Relaxed structures: F-43m GaSb(110) on P213 FeSi(110)

1 cell of GaSb(110) on 1 of FeSi(110), with [1-10] along [001]; the film is strained by +1.8% and +1.8% in the plane and −0.9% along its normal. The learned potential PET-MAD placed the film on the substrate, for up to three pairs of terminations. DFT then relaxed up to 6 Å on each side of the interface, with the rest of the substrate held and the rest of the film rigid, and the same atoms of each slab alone.

The interface (32 Fe, 11 Ga, 11 Sb and 32 Si atoms), relaxed in r2SCAN+rVV10:
86
Lattice="4.3987 0 0 0 6.2207 0 0 0 60.48" pbc="T T F"
Si 2.655 6.091 6.64
Si 1.746 3.683 7.234
Fe 0.466 5.555 7.214
Fe 3.926 3.19 7.865
Fe 1.729 1.525 8.025
Si 3.979 1.023 8.55
Fe 2.7 5.338 8.773
Si 0.408 4.687 9.301
Si 2.605 3.083 9.673
Si 1.801 0.586 10.246
Fe 0.481 2.402 10.24
Fe 3.907 0.006 10.956
Fe 1.708 4.657 11.123
Fe 2.692 2.252 11.799
Si 3.994 4.094 11.802
Si 0.401 1.555 12.363
Si 2.601 0 12.783
Si 1.798 3.678 13.35
Fe 0.497 5.518 13.35
Fe 3.902 3.11 14.053
Fe 1.703 1.555 14.203
Si 3.997 0.988 14.906
Fe 2.696 5.368 14.906
Si 0.401 4.665 15.473
Si 2.601 3.11 15.893
Si 1.798 0.568 16.461
Fe 0.497 2.408 16.461
Fe 3.902 0 17.163
Fe 1.703 4.665 17.314
Fe 2.696 2.257 18.016
Si 3.997 4.098 18.016
Si 0.401 1.555 18.583
Si 2.601 0 19.003
Si 1.798 3.678 19.571
Fe 0.497 5.518 19.571
Fe 3.902 3.11 20.273
Fe 1.703 1.555 20.424
Si 3.997 0.988 21.126
Fe 2.696 5.368 21.126
Si 0.401 4.665 21.694
Si 2.601 3.11 22.114
Si 1.798 0.568 22.681
Fe 0.497 2.408 22.681
Fe 3.902 0 23.384
Fe 1.703 4.665 23.534
Fe 2.696 2.257 24.236
Si 3.997 4.098 24.236
Si 0.401 1.555 24.804
Si 2.601 0 25.224
Si 1.796 3.674 25.792
Fe 0.497 5.515 25.789
Fe 3.903 3.108 26.487
Fe 1.702 1.547 26.643
Si 3.996 0.971 27.344
Fe 2.688 5.36 27.338
Si 0.401 4.68 27.913
Si 2.602 3.092 28.31
Si 1.789 0.537 28.937
Fe 0.498 2.413 28.863
Fe 3.904 0.019 29.625
Fe 1.716 4.608 29.729
Si 4.026 4.113 30.404
Fe 2.7 2.277 30.489
Si 0.476 1.59 30.942
Ga 2.831 0.143 31.772
Sb 1.703 3.915 32.268
Sb 3.463 0.979 34.312
Ga 1.255 2.491 34.543
Ga 3.448 5.686 36.504
Sb 1.248 4.17 36.561
Sb 3.454 1.027 38.665
Ga 1.255 2.56 38.666
Sb 1.254 4.137 40.805
Ga 3.454 5.67 40.805
Sb 3.454 1.027 42.945
Ga 1.255 2.56 42.945
Sb 1.254 4.137 45.084
Ga 3.454 5.67 45.085
Sb 3.454 1.027 47.224
Ga 1.255 2.56 47.224
Sb 1.257 4.117 49.377
Ga 3.457 5.659 49.355
Sb 3.455 1.054 51.479
Ga 1.259 2.592 51.586
Ga 3.451 5.228 53.123
Sb 1.251 3.953 53.884

The strained slab of F-43m GaSb(110) alone (11 Ga and 11 Sb atoms), relaxed in r2SCAN+rVV10:
22
Lattice="4.3987 0 0 0 6.2207 0 0 0 35.84" pbc="T T F"
Sb 1.23 3.827 6.981
Ga 3.429 5.102 7.744
Ga 1.24 2.469 9.28
Sb 3.437 0.931 9.385
Sb 1.239 3.998 11.488
Ga 3.441 5.54 11.512
Sb 3.437 0.905 13.641
Ga 1.238 2.438 13.641
Sb 1.237 4.015 15.78
Ga 3.437 5.548 15.781
Sb 3.437 0.905 17.92
Ga 1.238 2.438 17.92
Sb 1.237 4.015 20.06
Ga 3.437 5.548 20.06
Sb 3.437 0.905 22.2
Ga 1.238 2.438 22.2
Ga 3.441 5.537 24.33
Sb 1.24 3.995 24.353
Sb 3.439 0.932 26.454
Ga 1.242 2.47 26.561
Ga 3.434 5.105 28.098
Sb 1.234 3.831 28.859
